Relaxed point defects in Nd3BiO6 (Ia-3)

Each is one defect in a periodic cell, named by the atoms that it adds and removes. Nearby atoms may have rearranged, and its site needn't be the most stable one. Unless it was free, the lattice is the bulk crystal's, which may come from another functional.

O in place of one Nd atom (Bi8Nd23O49, charge +1), loosely relaxed in r2SCAN:
80
Lattice="0 0 -11.1305 0 11.1305 0 11.1305 0 0" pbc="T T T"
Nd 8.335 0.42 -11.05
Nd 2.803 10.816 -11.12
Nd 5.516 2.847 -10.81
Nd 11.095 8.51 -10.659
O 1.471 6.864 -9.984
O 3.906 1.437 -9.862
O 4.47 9.567 -9.87
O 9.02 9.592 -9.857
O 9.596 2.157 -9.828
O 7.356 4.195 -9.818
O 1.29 3.877 -9.707
O 4.372 4.56 -9.702
O 6.823 7.316 -9.729
O 1.56 9.762 -9.47
O 6.922 1.416 -9.298
O 9.641 6.913 -9.278
Bi 2.802 8.337 -8.469
Nd 5.214 0.027 -8.36
Bi 8.288 2.852 -8.379
Nd 5.903 5.555 -8.359
Bi 8.209 8.29 -8.445
Nd 0.339 5.59 -8.338
Bi 2.809 2.839 -8.241
O 9.65 4.284 -7.456
O 6.97 9.767 -7.452
O 1.545 1.406 -7.289
O 6.858 3.83 -7.018
O 4.384 6.594 -7.023
O 1.301 7.296 -6.975
O 7.365 6.976 -6.932
O 10.355 9.966 -6.88
O 4.436 1.581 -6.844
O 8.979 1.639 -6.824
O 3.912 9.723 -6.848
O 1.477 4.299 -6.714
O 9.47 8.783 -6.732
Nd 11.079 2.639 -6.088
Nd 5.519 8.313 -5.908
Nd 8.396 10.782 -5.684
Nd 2.769 0.337 -5.6
Nd 8.438 5.21 -5.558
Nd 2.787 5.873 -5.538
Nd 5.609 2.733 -5.215
Nd 0.119 8.346 -5.214
O 4.023 4.247 -4.417
O 7.264 1.289 -4.328
O 1.102 1.567 -4.345
O 9.957 3.898 -4.318
O 9.486 6.904 -4.347
O 6.838 9.458 -4.303
O 1.749 9.769 -4.275
O 4.343 7.301 -4.143
O 4.209 1.243 -3.883
O 7.002 4.338 -3.921
O 1.357 6.779 -3.911
O 9.785 9.917 -3.908
Bi 8.411 8.419 -2.851
Nd 0.359 0.008 -2.762
Nd 5.958 0.004 -2.802
Bi 2.745 2.797 -2.844
Bi 8.413 2.762 -2.814
Nd 5.238 5.562 -2.782
Nd 10.802 5.578 -2.799
Bi 2.784 8.352 -2.726
O 4.229 9.907 -1.7
O 1.304 4.351 -1.636
O 6.931 6.714 -1.586
O 9.851 1.161 -1.502
O 4.293 3.83 -1.447
O 1.744 1.407 -1.273
O 6.815 1.681 -1.302
O 9.466 4.226 -1.268
O 9.988 7.225 -1.266
O 7.27 9.848 -1.272
O 3.975 6.896 -1.191
O 1.163 9.561 -1.246
Nd 5.606 8.395 -0.412
Nd 0.038 2.809 -0.304
Nd 8.424 5.926 -0.059
Nd 2.753 5.27 -0.043

O in place of one Nd atom (Bi8Nd23O49, charge +3), loosely relaxed in r2SCAN:
80
Lattice="0 0 -11.1305 0 11.1305 0 11.1305 0 0" pbc="T T T"
Nd 8.332 0.398 -11.044
Nd 5.55 2.798 -10.799
Nd 11.071 8.486 -10.674
O 1.504 6.831 -9.967
O 4.481 9.646 -9.862
O 9.007 9.558 -9.876
O 3.775 1.483 -9.786
O 9.564 2.205 -9.84
O 7.257 4.198 -9.835
O 1.376 3.729 -9.682
O 6.799 7.289 -9.724
O 1.545 9.734 -9.479
O 6.911 1.409 -9.267
O 4.127 4.262 -9.303
O 9.643 6.883 -9.284
Bi 2.778 8.342 -8.454
Bi 8.285 2.865 -8.369
Nd 0.364 5.605 -8.354
Bi 8.199 8.27 -8.449
Nd 5.201 0.017 -8.336
Bi 2.796 2.812 -8.336
Nd 5.888 5.562 -8.317
O 9.7 4.292 -7.451
O 6.96 9.761 -7.459
O 1.567 1.426 -7.385
O 4.278 1.91 -7.012
O 6.892 3.85 -7.013
O 4.376 6.647 -7.036
O 1.295 7.239 -6.977
O 1.77 4.184 -6.925
O 7.341 6.949 -6.934
O 10.355 9.937 -6.909
O 9.014 1.651 -6.824
O 3.952 9.818 -6.811
O 9.466 8.762 -6.742
Nd 11.068 2.651 -6.114
Nd 5.534 8.335 -5.898
Nd 8.407 10.776 -5.696
Nd 2.743 0.361 -5.578
Nd 8.456 5.23 -5.551
Nd 2.84 5.873 -5.53
Nd 5.609 2.797 -5.216
Nd 0.112 8.342 -5.209
O 7.228 1.298 -4.371
O 1.115 1.614 -4.361
O 10.008 3.911 -4.357
O 4.027 4.26 -4.346
O 9.487 6.912 -4.326
O 6.862 9.451 -4.292
O 1.77 9.777 -4.276
O 4.345 7.296 -4.137
O 4.212 1.251 -3.976
O 7.011 4.33 -3.914
O 1.365 6.762 -3.94
O 9.808 9.934 -3.945
Nd 0.354 0.005 -2.773
Nd 5.96 0.004 -2.828
Bi 2.754 2.789 -2.827
Bi 8.411 2.758 -2.841
Nd 10.818 5.588 -2.794
Bi 8.424 8.44 -2.842
Nd 5.257 5.589 -2.745
Bi 2.779 8.355 -2.726
O 4.212 9.909 -1.714
O 1.328 4.359 -1.587
O 6.954 6.771 -1.602
O 9.858 1.14 -1.482
O 1.74 1.406 -1.29
O 6.803 1.688 -1.293
O 4.324 3.868 -1.338
O 9.447 4.205 -1.304
O 10.004 7.187 -1.252
O 1.148 9.561 -1.251
O 7.255 9.879 -1.279
O 3.999 6.878 -1.118
Nd 5.62 8.428 -0.398
Nd 0.005 2.785 -0.331
Nd 8.414 5.915 -0.072
Nd 2.775 5.233 -0.035
Nd 2.765 10.808 -0.007

O in place of one Nd atom (Bi8Nd23O49, charge -1), loosely relaxed in r2SCAN:
80
Lattice="0 0 -11.1305 0 11.1305 0 11.1305 0 0" pbc="T T T"
Nd 2.794 5.22 -11.115
Nd 8.4 5.89 -11.111
Nd 2.747 10.79 -11.074
Nd 8.403 0.336 -11.024
Nd 5.577 2.784 -10.773
Nd 11.069 8.474 -10.598
O 10.476 1.047 -9.957
O 9.543 2.234 -10.015
O 1.483 6.83 -9.97
O 7.199 4.264 -9.942
O 8.988 9.47 -9.873
O 3.861 1.37 -9.846
O 4.401 9.509 -9.85
O 1.272 3.834 -9.722
O 6.852 7.334 -9.659
O 4.295 4.445 -9.569
O 6.857 1.153 -9.49
O 1.527 9.715 -9.402
O 9.648 6.825 -9.231
Bi 2.805 8.278 -8.444
Nd 5.219 11.102 -8.377
Nd 0.346 5.516 -8.315
Nd 5.918 5.518 -8.348
Bi 8.291 8.276 -8.312
Bi 2.798 2.773 -8.246
Bi 8.273 2.747 -8.137
O 6.935 9.718 -7.387
O 9.739 4.293 -7.259
O 1.566 1.351 -7.154
O 4.365 6.612 -7.021
O 1.287 7.259 -6.968
O 7.359 6.948 -6.877
O 9.616 8.956 -6.868
O 4.509 1.563 -6.828
O 6.755 3.992 -6.82
O 3.907 9.678 -6.817
O 1.586 4.278 -6.726
O 9.237 1.463 -6.603
Nd 11.129 2.662 -5.968
Nd 5.529 8.285 -5.886
Nd 2.834 0.309 -5.568
Nd 8.375 10.707 -5.631
Nd 8.414 5.208 -5.501
Nd 2.789 5.879 -5.529
Nd 5.613 2.775 -5.151
Nd 0.038 8.306 -5.245
O 7.231 1.269 -4.32
O 1.214 1.582 -4.26
O 3.988 4.263 -4.349
O 9.468 6.919 -4.283
O 1.76 9.711 -4.287
O 10.001 3.926 -4.235
O 6.811 9.419 -4.233
O 4.311 7.302 -4.102
O 9.873 9.946 -4.041
O 6.953 4.391 -3.868
O 1.317 6.772 -3.929
O 4.224 1.231 -3.843
Bi 2.786 2.771 -2.817
Nd 0.373 11.115 -2.791
Nd 5.958 11.126 -2.773
Bi 8.42 2.723 -2.734
Nd 5.246 5.561 -2.745
Nd 10.804 5.57 -2.745
Bi 2.753 8.332 -2.705
Bi 8.41 8.362 -2.731
O 9.814 1.212 -1.722
O 4.197 9.883 -1.677
O 1.366 4.37 -1.642
O 7.002 6.808 -1.638
O 4.349 3.844 -1.388
O 1.775 1.349 -1.297
O 6.838 1.674 -1.33
O 9.487 4.234 -1.222
O 9.971 7.241 -1.244
O 1.105 9.539 -1.219
O 7.249 9.83 -1.244
O 4.024 6.876 -1.106
Nd 0.104 2.76 -0.365
Nd 5.615 8.402 -0.342

O in place of one Nd atom (Bi8Nd23O49, charge -3), loosely relaxed in r2SCAN:
80
Lattice="0 0 -11.1305 0 11.1305 0 11.1305 0 0" pbc="T T T"
Nd 8.384 0.402 -11.095
Nd 2.805 10.812 -11.11
Nd 5.567 2.817 -10.803
Nd 11.123 8.437 -10.739
O 9.255 9.624 -10.226
O 7.188 4.269 -10.001
O 3.857 1.411 -9.885
O 9.71 1.984 -9.886
O 1.618 6.865 -9.937
O 6.778 7.238 -9.841
O 4.45 9.528 -9.844
O 1.243 3.901 -9.742
O 4.284 4.455 -9.596
O 6.854 1.208 -9.507
O 1.521 9.785 -9.536
O 9.739 6.822 -9.419
Bi 8.278 8.397 -8.547
Nd 5.929 5.564 -8.363
Bi 2.777 8.365 -8.432
Nd 5.204 0.035 -8.349
Bi 8.378 2.711 -8.34
Bi 2.788 2.829 -8.266
Nd 0.346 5.6 -8.337
O 9.768 4.382 -7.279
O 1.508 1.403 -7.215
O 4.292 6.722 -7.155
O 6.853 10.012 -7.206
O 4.421 1.649 -6.855
O 1.261 7.287 -6.936
O 10.281 9.794 -6.897
O 6.68 4.027 -6.819
O 1.615 4.31 -6.755
O 7.218 6.929 -6.831
O 3.859 9.769 -6.821
O 9.236 1.547 -6.641
O 9.367 8.638 -6.502
Nd 11.093 2.727 -6.014
Nd 5.597 8.357 -5.949
Nd 8.432 10.759 -5.653
Nd 2.769 0.359 -5.608
Nd 8.353 5.255 -5.609
Nd 2.824 5.932 -5.583
Nd 5.612 2.786 -5.199
Nd 0.08 8.339 -5.176
O 3.956 4.256 -4.378
O 7.233 1.299 -4.345
O 1.167 1.641 -4.268
O 9.948 3.915 -4.265
O 9.447 6.896 -4.266
O 1.759 9.788 -4.292
O 4.372 7.282 -4.187
O 6.829 9.425 -4.217
O 4.187 1.235 -3.874
O 1.362 6.756 -3.916
O 9.845 9.923 -3.857
O 6.968 4.344 -3.85
Nd 0.385 0.022 -2.774
Nd 5.95 0.006 -2.812
Bi 2.767 2.801 -2.825
Bi 8.396 2.764 -2.827
Nd 5.242 5.579 -2.788
Nd 10.794 5.552 -2.794
Bi 8.425 8.398 -2.795
Bi 2.79 8.365 -2.748
O 6.947 6.783 -1.687
O 4.201 9.909 -1.715
O 9.856 1.21 -1.638
O 1.341 4.364 -1.642
O 6.797 1.713 -1.388
O 4.33 3.866 -1.419
O 9.473 4.217 -1.252
O 10.007 7.195 -1.326
O 1.217 9.512 -1.327
O 7.171 9.864 -1.254
O 1.727 1.386 -1.242
O 3.964 6.892 -1.192
Nd 5.606 8.381 -0.396
Nd 0.015 2.796 -0.318
Nd 2.787 5.23 -0.004
Nd 8.373 5.912 -0.028

O in place of one Nd atom (Bi8Nd23O49, charge -5), loosely relaxed in r2SCAN:
80
Lattice="0 0 -11.1305 0 11.1305 0 11.1305 0 0" pbc="T T T"
Nd 2.837 5.195 -11.113
Nd 8.382 5.935 -11.083
Nd 2.807 10.795 -11.099
Nd 8.422 0.352 -10.988
Nd 5.611 2.855 -10.81
Nd 0.082 8.31 -10.786
O 9.394 9.519 -10.418
O 7.19 4.274 -10.02
O 3.829 1.391 -9.889
O 9.745 2.057 -9.89
O 1.732 6.816 -9.927
O 6.726 7.162 -9.914
O 4.473 9.551 -9.863
O 1.283 3.841 -9.746
O 6.708 1.245 -9.632
O 4.304 4.426 -9.538
O 9.881 6.725 -9.529
O 1.539 9.741 -9.533
Bi 8.425 8.898 -8.467
Nd 6.03 5.561 -8.352
Bi 2.831 8.329 -8.412
Nd 5.233 0.003 -8.347
Bi 2.817 2.802 -8.288
Nd 0.359 5.572 -8.346
O 8.598 11.126 -8.327
Bi 8.435 2.19 -8.225
O 1.528 1.396 -7.152
O 4.311 6.697 -7.159
O 9.899 4.441 -7.134
O 6.692 9.887 -7.056
O 1.298 7.298 -6.956
O 4.461 1.586 -6.836
O 6.721 3.982 -6.777
O 1.747 4.316 -6.783
O 9.741 9.046 -6.806
O 3.82 9.736 -6.817
O 7.198 6.866 -6.695
O 9.415 1.605 -6.261
Nd 0.083 2.839 -5.902
Nd 5.613 8.271 -5.891
Nd 8.43 10.769 -5.722
Nd 2.803 0.336 -5.598
Nd 8.378 5.204 -5.61
Nd 2.841 5.935 -5.584
Nd 5.623 2.777 -5.2
Nd 0.017 8.316 -5.22
O 7.141 1.228 -4.393
O 3.98 4.259 -4.365
O 9.421 6.958 -4.266
O 1.743 9.748 -4.326
O 1.244 1.645 -4.197
O 10.016 3.962 -4.201
O 4.355 7.246 -4.142
O 6.866 9.373 -4.139
O 1.332 6.729 -3.967
O 9.894 9.977 -3.998
O 4.178 1.236 -3.825
O 7.002 4.277 -3.786
Nd 0.38 -0.001 -2.783
Bi 8.434 2.724 -2.829
Bi 2.789 2.781 -2.81
Nd 5.279 5.566 -2.781
Nd 10.805 5.564 -2.78
Nd 5.969 11.128 -2.789
Bi 2.786 8.348 -2.748
Bi 8.44 8.413 -2.742
O 7.006 6.851 -1.774
O 4.173 9.89 -1.749
O 9.888 1.136 -1.567
O 1.335 4.39 -1.605
O 6.852 1.738 -1.426
O 4.359 3.893 -1.421
O 1.24 9.497 -1.362
O 9.425 4.168 -1.29
O 10.037 7.155 -1.345
O 1.743 1.38 -1.239
O 3.981 6.873 -1.197
O 7.14 9.898 -1.181
Nd 5.623 8.352 -0.369
Nd 0.016 2.8 -0.343

O in place of one Nd atom (Bi8Nd23O49, charge -2, atomic moments summing to 0.9 μB), loosely relaxed in r2SCAN:
80
Lattice="0 0 -11.1305 0 11.1305 0 11.1305 0 0" pbc="T T T"
Nd 2.813 5.209 -11.108
Nd 8.383 5.879 -11.096
Nd 2.751 10.776 -11.07
Nd 8.423 0.339 -11.022
Nd 5.597 2.771 -10.758
Nd 11.094 8.434 -10.64
O 10.458 1.097 -9.951
O 9.521 2.285 -10.033
O 9.106 9.496 -9.995
O 3.859 1.369 -9.854
O 7.223 4.221 -9.902
O 1.56 6.818 -9.944
O 6.788 7.226 -9.757
O 4.422 9.499 -9.837
O 1.274 3.837 -9.732
O 6.857 1.131 -9.487
O 4.299 4.414 -9.547
O 1.515 9.721 -9.438
O 9.728 6.77 -9.344
Bi 2.794 8.295 -8.428
Nd 5.217 11.1 -8.353
Nd 0.344 5.521 -8.333
Nd 5.925 5.541 -8.339
Bi 8.331 8.327 -8.326
Bi 2.792 2.755 -8.249
Bi 8.269 2.738 -8.122
O 9.735 4.299 -7.255
O 6.892 9.83 -7.277
O 1.539 1.346 -7.149
O 4.322 6.64 -7.062
O 1.267 7.249 -6.958
O 4.484 1.584 -6.831
O 6.758 3.957 -6.823
O 7.282 6.915 -6.789
O 9.664 9.041 -6.805
O 3.881 9.698 -6.808
O 1.595 4.273 -6.728
O 9.25 1.475 -6.557
Nd 11.129 2.675 -5.955
Nd 5.551 8.301 -5.896
Nd 2.812 0.315 -5.577
Nd 8.383 10.714 -5.618
Nd 8.397 5.224 -5.511
Nd 2.781 5.89 -5.537
Nd 0.033 8.32 -5.237
Nd 5.612 2.762 -5.149
O 3.97 4.25 -4.355
O 7.222 1.278 -4.302
O 9.483 6.912 -4.289
O 1.747 9.73 -4.289
O 1.213 1.602 -4.24
O 9.992 3.919 -4.227
O 6.809 9.424 -4.21
O 4.323 7.287 -4.121
O 9.861 9.928 -3.972
O 4.212 1.22 -3.851
O 6.942 4.387 -3.883
O 1.327 6.767 -3.911
Bi 2.79 2.77 -2.806
Nd 5.244 5.557 -2.754
Nd 0.371 11.116 -2.784
Nd 5.948 11.122 -2.769
Bi 8.408 2.73 -2.74
Nd 10.8 5.563 -2.75
Bi 2.764 8.33 -2.716
Bi 8.407 8.358 -2.729
O 9.812 1.221 -1.729
O 6.985 6.798 -1.668
O 4.192 9.891 -1.675
O 1.374 4.369 -1.643
O 4.367 3.842 -1.376
O 1.771 1.342 -1.283
O 6.831 1.67 -1.331
O 9.965 7.225 -1.273
O 1.135 9.518 -1.257
O 9.486 4.227 -1.232
O 7.244 9.83 -1.241
O 4 6.878 -1.133
Nd 0.096 2.77 -0.366
Nd 5.622 8.379 -0.341

O in place of one Nd atom (Bi8Nd23O49, charge -4, atomic moments summing to 0.8 μB), loosely relaxed in r2SCAN:
80
Lattice="0 0 -11.1305 0 11.1305 0 11.1305 0 0" pbc="T T T"
Nd 2.833 5.193 -11.127
Nd 8.38 5.923 -11.099
Nd 2.812 10.79 -11.114
Nd 8.423 0.341 -10.933
Nd 5.619 2.842 -10.794
Nd 0.078 8.335 -10.784
O 9.371 9.499 -10.327
O 3.806 1.417 -9.885
O 7.262 4.221 -9.947
O 1.678 6.798 -9.931
O 6.731 7.137 -9.919
O 4.458 9.533 -9.869
O 9.754 2.041 -9.847
O 1.282 3.845 -9.737
O 6.7 1.212 -9.602
O 4.327 4.44 -9.565
O 1.557 9.729 -9.533
O 9.789 6.807 -9.407
Bi 8.448 8.6 -8.468
Nd 5.183 0.008 -8.353
Bi 2.823 8.324 -8.419
Bi 2.821 2.811 -8.276
Nd 0.362 5.57 -8.346
Nd 6.018 5.562 -8.35
O 8.515 11.118 -8.315
Bi 8.439 2.497 -8.226
O 9.795 4.334 -7.28
O 1.556 1.409 -7.158
O 4.331 6.694 -7.136
O 6.705 9.944 -7.104
O 1.294 7.292 -6.958
O 4.452 1.604 -6.828
O 6.73 3.996 -6.772
O 1.683 4.342 -6.768
O 7.262 6.909 -6.755
O 9.752 9.041 -6.83
O 3.813 9.721 -6.815
O 9.382 1.63 -6.364
Nd 0.079 2.809 -5.911
Nd 5.623 8.296 -5.912
Nd 8.439 10.779 -5.767
Nd 2.809 0.343 -5.583
Nd 8.384 5.207 -5.599
Nd 2.839 5.94 -5.57
Nd 5.624 2.771 -5.187
Nd 0.022 8.333 -5.22
O 7.178 1.238 -4.384
O 3.988 4.264 -4.37
O 10.031 3.997 -4.254
O 9.428 6.96 -4.274
O 1.746 9.755 -4.32
O 1.233 1.634 -4.207
O 4.376 7.265 -4.157
O 6.883 9.37 -4.16
O 9.882 9.988 -4.009
O 1.345 6.755 -3.941
O 4.198 1.23 -3.823
O 7.017 4.284 -3.794
Nd 0.37 0 -2.781
Bi 8.423 2.708 -2.807
Bi 2.795 2.776 -2.805
Nd 5.275 5.566 -2.783
Nd 10.815 5.558 -2.777
Bi 2.801 8.358 -2.762
Bi 8.429 8.418 -2.764
Nd 5.997 11.129 -2.788
O 7.015 6.837 -1.766
O 4.198 9.899 -1.745
O 1.34 4.364 -1.612
O 9.876 1.12 -1.545
O 6.875 1.757 -1.418
O 4.366 3.875 -1.417
O 1.237 9.5 -1.359
O 9.429 4.159 -1.278
O 10.034 7.128 -1.304
O 1.745 1.377 -1.249
O 3.984 6.872 -1.199
O 7.169 9.891 -1.186
Nd 5.623 8.356 -0.377
Nd 0.015 2.782 -0.333

O in place of one Bi atom (Bi7Nd24O49, charge -1), loosely relaxed in r2SCAN:
80
Lattice="0 0 -11.1305 0 11.1305 0 11.1305 0 0" pbc="T T T"
Nd 8.355 0.322 -11.116
Nd 2.704 5.198 -11.104
Nd 8.416 5.882 -11.111
Nd 2.857 10.779 -11.122
Nd 5.534 2.764 -10.787
Nd 0.032 8.342 -10.781
O 4.143 1.169 -10.105
O 0.856 4.216 -10.126
O 7.349 4.186 -9.902
O 4.487 4.669 -9.935
O 1.718 6.971 -9.916
O 9.457 9.75 -9.944
O 9.934 1.637 -9.809
O 6.839 7.208 -9.813
O 4.325 9.361 -9.794
O 6.96 1.226 -9.453
O 9.837 6.792 -9.462
O 1.32 9.976 -9.544
Nd 5.231 0.005 -8.366
Bi 8.339 2.775 -8.376
Nd 5.886 5.557 -8.405
Bi 8.37 8.316 -8.362
Nd 0.397 5.505 -8.341
Bi 2.794 8.348 -8.336
Nd 10.786 11.097 -8.328
O 2.528 4.566 -7.495
O 4.274 6.865 -7.292
O 6.92 9.872 -7.251
O 9.788 4.309 -7.204
O 1.129 0.932 -6.9
O 6.741 3.908 -6.908
O 1.236 7.238 -6.852
O 9.892 9.431 -6.897
O 9.378 1.295 -6.764
O 7.267 6.898 -6.792
O 3.899 9.734 -6.766
O 4.643 1.355 -6.671
O 1.453 4.219 -6.531
Nd 11.044 2.668 -5.906
Nd 5.593 8.332 -5.945
Nd 2.834 0.348 -5.626
Nd 8.333 5.192 -5.598
Nd 2.821 5.934 -5.616
Nd 8.301 10.748 -5.578
Nd 5.566 2.769 -5.236
Nd 0.014 8.354 -5.225
O 9.476 6.877 -4.361
O 1.673 9.814 -4.353
O 7.168 1.32 -4.335
O 4.442 7.094 -4.259
O 9.872 3.844 -4.225
O 3.718 4.095 -4.247
O 6.764 9.44 -4.184
O 1.338 1.807 -4.104
O 6.892 4.345 -3.877
O 1.352 6.81 -3.863
O 9.778 9.905 -3.885
O 4.12 1.33 -3.657
Nd 10.782 5.543 -2.855
Bi 2.768 2.754 -2.806
Bi 8.333 2.765 -2.793
Nd 5.198 5.534 -2.76
Bi 2.794 8.342 -2.804
Bi 8.346 8.32 -2.78
Nd 0.373 11.081 -2.809
Nd 5.915 11.114 -2.724
O 1.42 4.169 -1.952
O 9.796 1.138 -1.699
O 6.904 6.716 -1.655
O 4.252 9.858 -1.667
O 4.175 3.673 -1.489
O 1.83 1.406 -1.355
O 9.955 7.192 -1.367
O 1.24 9.445 -1.413
O 6.798 1.652 -1.336
O 9.496 4.188 -1.273
O 3.845 6.865 -1.279
O 7.22 9.748 -1.211
Nd 11.106 2.747 -0.386
Nd 5.547 8.267 -0.342

O in place of one Bi atom (Bi7Nd24O49, charge -3), loosely relaxed in r2SCAN:
80
Lattice="0 0 -11.1305 0 11.1305 0 11.1305 0 0" pbc="T T T"
Nd 2.741 5.201 -11.104
Nd 2.83 10.795 -11.123
Nd 5.516 2.787 -10.788
Nd 0.031 8.33 -10.822
O 4.095 1.204 -10.109
O 9.469 9.743 -9.975
O 0.962 4.161 -9.943
O 7.341 4.195 -9.933
O 1.662 6.938 -9.924
O 9.923 1.628 -9.823
O 6.83 7.227 -9.816
O 4.388 9.404 -9.83
O 4.401 4.588 -9.739
O 6.944 1.171 -9.508
O 9.807 6.788 -9.489
O 1.347 9.892 -9.501
Nd 5.215 0.03 -8.404
Bi 8.342 2.744 -8.381
Nd 5.926 5.542 -8.405
Bi 2.816 8.326 -8.377
Bi 8.35 8.342 -8.378
Nd 10.8 11.103 -8.356
Nd 0.321 5.565 -8.323
O 9.733 4.269 -7.336
O 6.925 9.889 -7.271
O 4.271 6.754 -7.246
O 1.19 0.964 -7.036
O 6.769 3.895 -6.933
O 1.302 7.345 -6.936
O 9.906 9.434 -6.915
O 9.403 1.283 -6.799
O 4.602 1.413 -6.753
O 1.649 4.204 -6.757
O 7.283 6.911 -6.795
O 3.888 9.713 -6.803
Nd 5.587 8.336 -5.965
Nd 11.123 2.656 -5.93
O 0.778 4.875 -5.712
Nd 2.828 0.35 -5.636
Nd 8.368 5.169 -5.627
Nd 8.33 10.75 -5.586
Nd 2.841 5.961 -5.53
Nd 5.57 2.746 -5.24
Nd 0.046 8.36 -5.238
O 3.905 4.219 -4.386
O 9.531 6.855 -4.437
O 1.674 9.809 -4.359
O 7.282 1.345 -4.332
O 1.209 1.649 -4.206
O 9.796 3.76 -4.216
O 4.419 7.21 -4.241
O 6.772 9.449 -4.248
O 6.909 4.4 -3.948
O 9.782 9.884 -3.898
O 4.246 1.212 -3.844
O 1.399 6.892 -3.816
Nd 10.829 5.494 -2.902
Nd 0.362 0.007 -2.795
Bi 2.79 2.77 -2.803
Bi 8.315 2.807 -2.779
Nd 5.213 5.532 -2.789
Bi 8.364 8.295 -2.823
Bi 2.806 8.386 -2.801
Nd 5.925 11.123 -2.78
O 1.355 4.316 -1.764
O 9.758 1.221 -1.729
O 6.922 6.719 -1.667
O 4.286 9.925 -1.631
O 4.337 3.853 -1.417
O 9.952 7.201 -1.424
O 1.238 9.428 -1.397
O 6.744 1.589 -1.319
O 9.524 4.245 -1.263
O 7.298 9.708 -1.26
O 1.658 1.323 -1.225
O 3.873 6.912 -1.25
Nd 5.57 8.307 -0.371
Nd 0.021 2.804 -0.345
Nd 8.353 0.331 -0.028
Nd 8.403 5.889 -0.023

O in place of one Bi atom (Bi7Nd24O49, charge -5), loosely relaxed in r2SCAN:
80
Lattice="0 0 -11.1305 0 11.1305 0 11.1305 0 0" pbc="T T T"
Nd 2.829 10.793 -11.105
Nd 5.536 2.79 -10.77
Nd 0.073 8.323 -10.831
O 4.104 1.206 -10.091
O 0.982 4.181 -10.121
O 1.735 6.938 -9.965
O 9.501 9.736 -9.971
O 7.352 4.189 -9.938
O 9.983 1.605 -9.837
O 4.416 4.637 -9.79
O 6.841 7.188 -9.809
O 4.415 9.387 -9.801
O 6.97 1.152 -9.488
O 9.843 6.789 -9.494
O 1.353 9.894 -9.506
Nd 5.258 0 -8.408
Bi 8.403 2.719 -8.354
Nd 0.462 5.482 -8.368
Nd 5.938 5.51 -8.39
Bi 8.393 8.314 -8.392
Bi 2.862 8.273 -8.341
Nd 10.839 11.11 -8.32
O 9.814 4.237 -7.427
O 4.248 6.713 -7.252
O 6.953 9.866 -7.25
O 1.218 1.023 -7.048
O 1.808 4.193 -7.004
O 1.315 7.348 -6.962
O 6.84 3.862 -6.936
O 9.928 9.397 -6.905
O 9.448 1.304 -6.796
O 4.633 1.405 -6.789
O 7.32 6.862 -6.812
O 3.943 9.691 -6.791
Nd 0.189 2.907 -5.973
Nd 5.594 8.26 -5.947
Nd 2.837 0.338 -5.678
Nd 8.517 5.152 -5.637
Nd 2.567 5.76 -5.563
Nd 8.362 10.752 -5.581
Nd 5.59 2.727 -5.262
O 0.168 5.395 -5.262
Nd 0.001 8.199 -5.231
O 1.583 9.806 -4.484
O 3.852 4.12 -4.35
O 7.267 1.321 -4.333
O 9.266 6.94 -4.281
O 4.373 7.131 -4.312
O 1.317 1.719 -4.204
O 9.742 3.552 -4.217
O 6.789 9.404 -4.229
O 6.918 4.421 -4.034
O 4.288 1.125 -3.908
O 9.807 9.864 -3.938
O 1.442 6.983 -3.632
Nd 10.87 5.451 -2.99
Nd 5.238 5.548 -2.863
Bi 2.866 8.432 -2.904
Nd 0.373 11.127 -2.869
Bi 2.875 2.686 -2.779
Bi 8.291 2.794 -2.783
Bi 8.417 8.301 -2.755
Nd 5.939 11.08 -2.756
O 1.407 4.236 -1.885
O 9.721 1.184 -1.779
O 6.939 6.716 -1.676
O 4.316 9.967 -1.546
O 4.438 3.909 -1.421
O 3.857 6.956 -1.35
O 9.987 7.184 -1.396
O 1.265 9.43 -1.447
O 6.698 1.543 -1.278
O 9.521 4.219 -1.299
O 1.603 1.251 -1.211
O 7.208 9.749 -1.12
Nd 0.013 2.772 -0.412
Nd 5.566 8.293 -0.351
Nd 2.779 5.209 -0.073
Nd 8.353 0.32 -0.014
Nd 8.441 5.872 -0.03
